Relaxed structures: GaSb/In0.3125Al0.25Ga0.4375As0.3125Sb0.6875 on AlAs0.25Sb0.75(001)

Each layer is strained to the substrate's lattice, and an alloy is one quasirandom cell.

Bulk In0.3125Al0.25Ga0.4375As0.3125Sb0.6875, strained in its (001) plane (4 Al, 5 As, 7 Ga, 5 In and 11 Sb atoms), relaxed in r2SCAN+rVV10:
32
Lattice="8.5419 0 0 0 8.5419 0 0 0 12.3437" pbc="T T T"
Ga 4.259 4.399 0.611
In 0.039 0 0.733
Ga 0.013 4.29 0.684
In 4.24 8.419 0.662
Sb 2.14 4.317 2.236
Sb 6.403 4.385 2.174
Sb 6.402 8.411 2.411
Sb 2.152 8.513 2.485
Al 2.144 2.201 3.854
In 6.383 2.202 3.881
Al 2.024 6.35 3.967
Ga 6.506 6.316 3.98
As 0.013 6.31 5.428
Sb 4.266 6.317 5.413
Sb 0.091 2.217 5.506
Sb 4.164 2.218 5.519
Al 0.115 4.401 6.993
Ga 4.165 4.303 7.059
In 0.011 8.422 7.071
In 4.267 8.507 7.13
As 2.135 4.328 8.471
Sb 6.402 4.3 8.451
As 2.134 8.499 8.665
As 6.41 8.504 8.657
Al 2.135 2.186 9.831
Ga 6.417 2.095 9.939
Ga 2.215 6.359 9.957
Ga 6.314 6.43 10.029
Sb 0.024 2.219 11.431
Sb 4.258 2.211 11.442
Sb 0.02 6.338 11.424
As 4.241 6.329 11.404

A superlattice of the two layers (6 Al, 6 As, 34 Ga, 8 In and 42 Sb atoms), relaxed in r2SCAN:
96
Lattice="8.5418 0 0 0 8.5418 0 0 0 37.0258" pbc="T T T"
Ga 0.009 8.442 0.722
Ga 0.006 4.375 0.78
Ga 4.261 8.505 0.823
Ga 4.266 4.303 0.899
Sb 2.11 8.496 2.329
Sb 6.431 8.519 2.303
Sb 2.106 4.311 2.372
Sb 6.437 4.289 2.353
Ga 2.107 2.123 3.837
Ga 6.435 2.121 3.844
Ga 2.125 6.416 3.924
Ga 6.415 6.417 3.883
Sb 0.002 2.127 5.411
Sb 4.27 2.129 5.359
Sb 4.28 6.41 5.417
Sb 8.531 6.411 5.438
Ga 4.273 0.011 6.931
Ga 4.273 4.257 6.927
Ga 8.539 4.264 6.948
Ga 8.54 0.004 6.955
Sb 2.141 0.002 8.471
Sb 6.401 0.004 8.474
Sb 2.14 4.266 8.475
Sb 6.402 4.264 8.478
Ga 2.138 2.129 10.009
Ga 6.404 2.129 10.01
Ga 2.137 6.41 10.007
Ga 6.405 6.41 10.007
Sb 4.272 2.126 11.541
Sb 8.54 2.124 11.537
Sb 0 6.415 11.548
Sb 4.271 6.416 11.544
Ga 4.273 0.003 13.093
Ga 8.54 0.007 13.101
Ga 4.273 4.268 13.053
Ga 8.541 4.261 13.058
Sb 2.141 0.016 14.637
Sb 6.401 0.006 14.648
Sb 2.141 4.253 14.576
Sb 6.402 4.265 14.583
Ga 2.136 6.378 16.104
Ga 6.408 6.376 16.142
Ga 2.155 2.163 16.175
Ga 6.387 2.167 16.166
Sb 0.018 6.337 17.638
Sb 4.254 6.335 17.647
Sb 4.277 2.211 17.745
Sb 8.538 2.213 17.673
Ga 0.019 4.29 19.259
Ga 4.254 4.324 19.318
In 0.01 8.532 19.312
In 4.267 8.493 19.37
Sb 6.437 4.369 20.801
Sb 2.107 4.297 20.869
Sb 6.438 8.417 21.07
Sb 2.11 8.516 21.093
Al 2.112 2.188 22.481
In 6.416 2.209 22.526
Al 2.018 6.348 22.573
Ga 6.52 6.302 22.601
As 0.021 6.305 24.045
Sb 4.265 6.316 24.006
Sb 4.162 2.219 24.108
Sb 0.099 2.212 24.161
Ga 4.162 4.304 25.649
Al 0.119 4.406 25.61
In 0.012 8.409 25.69
In 4.267 8.508 25.717
Sb 6.397 4.303 27.042
As 2.141 4.33 27.063
As 2.142 8.5 27.26
As 6.403 8.503 27.252
Al 2.139 2.191 28.413
Ga 6.414 2.098 28.523
Ga 2.218 6.357 28.537
Ga 6.311 6.431 28.618
Sb 0.027 2.23 30.003
Sb 4.254 2.221 30.021
Sb 0.025 6.34 29.999
As 4.235 6.326 29.977
Ga 4.257 4.407 31.528
In 0.059 0.009 31.636
Ga 0.012 4.297 31.604
In 4.222 8.419 31.557
Sb 6.398 4.398 33.086
Sb 2.143 4.323 33.154
Sb 6.398 8.409 33.262
Sb 2.158 8.515 33.402
In 6.36 2.181 34.735
Al 2.16 2.208 34.76
Al 2.02 6.351 34.883
Ga 6.506 6.352 34.862
Sb 0.065 2.167 36.349
Sb 4.278 6.366 36.316
As 8.532 6.376 36.32
Sb 4.185 2.168 36.426
